Relaxed structures from a DFT study of the aqueous cleavage of the Si-O bond of Si(OSiH3)3-OH (a cluster model of SiO2) by H2SO4; 3 further explicit waters, its parts already together

They can include metastable forms and fragments. Learned potentials proposed many of the starting structures.

The reactants' complex (18 H, 11 O, 1 S and 4 Si atoms, singlet), relaxed in B3LYP-D4 in a continuum of water:
34
pbc="F F F"
Si -0.465 -1.319 -2.988
O 0.082 -1.451 -1.438
Si 0.074 -1.198 0.147
O 0.344 -2.576 0.946
Si 0.601 -4.206 0.965
O -1.366 -0.599 0.642
Si -2.5 -0.904 1.826
O 1.243 -0.101 0.461
O 2.553 1.03 -1.516
S 1.775 2.314 -2.039
O 0.426 1.879 -2.396
O 2.575 2.768 -3.158
O 1.761 3.272 -0.916
O 0.819 1.457 2.622
O -0.111 3.199 0.884
O -1.699 1.949 -0.623
H 0.649 -0.882 -3.856
H -0.932 -2.657 -3.42
H -1.59 -0.36 -3.05
H -0.448 -4.834 1.8
H 0.538 -4.736 -0.417
H 1.936 -4.468 1.55
H -2.979 -2.3 1.706
H -1.885 -0.689 3.156
H -3.607 0.05 1.605
H 1.174 0.445 1.287
H 2.067 0.603 -0.744
H -1.736 1.043 -0.256
H 0.209 2.576 1.61
H 0.177 1.082 3.248
H 0.652 3.272 0.217
H -0.857 2.697 0.347
H 1.57 1.756 3.162
H -1.05 1.888 -1.363

The products' complex (18 H, 11 O, 1 S and 4 Si atoms, singlet), relaxed in B3LYP-D4 in a continuum of water:
34
pbc="F F F"
Si 3.716 -0.924 1.356
O 2.399 -1.317 0.433
Si 0.896 -0.996 -0.023
O -0.15 -2.011 0.688
Si -0.316 -2.889 2.097
O 0.727 -1.081 -1.613
Si 0.436 -0.317 -3.052
O -1.964 2.389 -1.758
O -1.217 1.056 2.037
S 0.231 1.164 1.848
O 0.492 0.567 0.379
O 0.989 0.326 2.759
O 0.695 2.537 1.742
O -2.84 0.794 -0.017
O -2.621 -1.654 -0.768
O 0.275 3.601 -0.856
H 3.564 -1.499 2.71
H 4.899 -1.512 0.689
H 3.854 0.548 1.426
H -0.888 -4.2 1.724
H -1.238 -2.166 2.999
H 1.011 -3.056 2.728
H 1.249 -0.991 -4.087
H 0.823 1.108 -2.939
H -1.003 -0.438 -3.373
H -1.139 2.843 -1.428
H -2.241 0.892 0.783
H -2.601 3.098 -1.936
H -2.75 -0.172 -0.353
H -2.484 1.451 -0.75
H -2.516 -1.757 -1.728
H -1.78 -1.965 -0.379
H 1.024 3.29 -1.389
H 0.467 3.282 0.052

An intermediate (18 H, 11 O, 1 S and 4 Si atoms, singlet), relaxed in B3LYP-D4 in a continuum of water:
34
pbc="F F F"
Si 3.834 -0.76 0.077
O 2.308 -1.022 -0.509
Si 0.816 -0.422 -0.219
O 0.168 0.73 -1.16
Si 0.281 2.271 -1.722
O -0.235 -1.261 0.73
Si -0.094 -2.303 2.016
O 0.249 -1.731 -1.675
O 1.766 2.382 2.66
S 0.708 1.564 2.09
O -0.257 2.386 1.318
O 1.429 0.644 1.051
O 0.029 0.705 3.05
O -2.687 1.83 0.862
O -2.18 -0.961 -2.589
O -2.811 -0.486 0.043
H 3.909 -1.096 1.517
H 4.245 0.646 -0.138
H 4.731 -1.658 -0.685
H 1.413 2.995 -1.102
H 0.516 2.19 -3.186
H -0.994 2.981 -1.487
H 1.192 -2.093 2.714
H -0.139 -3.689 1.49
H -1.245 -2.084 2.915
H 0.876 -1.755 -2.417
H -2.74 -0.566 -0.939
H -1.699 2.027 1.086
H -2.764 0.813 0.477
H -2.111 -0.192 -3.179
H -2.719 -1.607 -3.074
H -0.637 -1.503 -2.07
H -3.195 1.886 1.69
H -1.963 -0.863 0.364

A reactant or product on its own (10 H, 7 O, 1 S and 4 Si atoms, singlet), relaxed in B3LYP-D4 in a continuum of water:
22
pbc="F F F"
O -0.373 -3.491 -1.344
S -0.742 -2.364 -0.55
O -2.065 -1.83 -0.611
O -0.498 -2.674 0.974
O 0.292 -1.241 -0.846
Si 0.192 0.424 -0.5
O -0.867 1.068 -1.505
Si -2.444 1.311 -1.956
O -0.266 0.564 1.024
Si -0.208 0.299 2.656
O 1.664 0.965 -0.794
Si 3.221 1.244 -0.298
H 0.361 -3.116 1.14
H -2.525 2.662 -2.552
H -3.317 1.22 -0.764
H -2.818 0.286 -2.954
H -0.046 1.611 3.323
H -1.478 -0.333 3.07
H 0.94 -0.58 2.972
H 3.704 2.452 -0.999
H 4.048 0.07 -0.654
H 3.226 1.452 1.169
